Relaxed crystal structures

Ru3Si (P4/mmm), relaxed in r2SCAN:
{"group": "P4/mmm", "cell": {"a": 2.808, "c": 6.59}, "sites": [["Ru", "1a", 0, 0, 0], ["Ru", "2h", 0.5, 0.5, 0.28], ["Si", "1b", 0, 0, 0.5]]}

CoRu3 (P-6m2), relaxed in r2SCAN:
{"group": "P-6m2", "cell": {"a": 2.677, "c": 8.337}, "sites": [["Co", "1a", 0, 0, 0], ["Ru", "1b", 0, 0, 0.5], ["Ru", "2h", "1/3", "2/3", 0.2462]]}

Ru3Rh (P63/mmc), relaxed in r2SCAN:
{"group": "P6_3/mmc", "cell": {"a": 5.409, "c": 4.271}, "sites": [["Ru", "6h", 0.8336, 0.6672, 0.25], ["Rh", "2c", "1/3", "2/3", 0.25]]}

ReRu3 (P63/mmc), relaxed in r2SCAN:
{"group": "P6_3/mmc", "cell": {"a": 5.438, "c": 4.296}, "sites": [["Re", "2c", "1/3", "2/3", 0.25], ["Ru", "6h", 0.8324, 0.6648, 0.25]]}

Ru3Os (P63/mmc), relaxed in r2SCAN:
{"group": "P6_3/mmc", "cell": {"a": 5.42, "c": 4.282}, "sites": [["Ru", "6h", 0.8326, 0.6652, 0.25], ["Os", "2c", "1/3", "2/3", 0.25]]}
